Relaxed crystal structures

KInSe2 (I4/mcm), relaxed in r2SCAN+rVV10:
{"group": "I4/mcm", "cell": {"a": 8.032, "c": 6.915}, "sites": [["K", "4a", 0, 0, 0.25], ["In", "4b", 0, 0.5, 0.25], ["Se", "8h", 0.1733, 0.6733, 0]]}
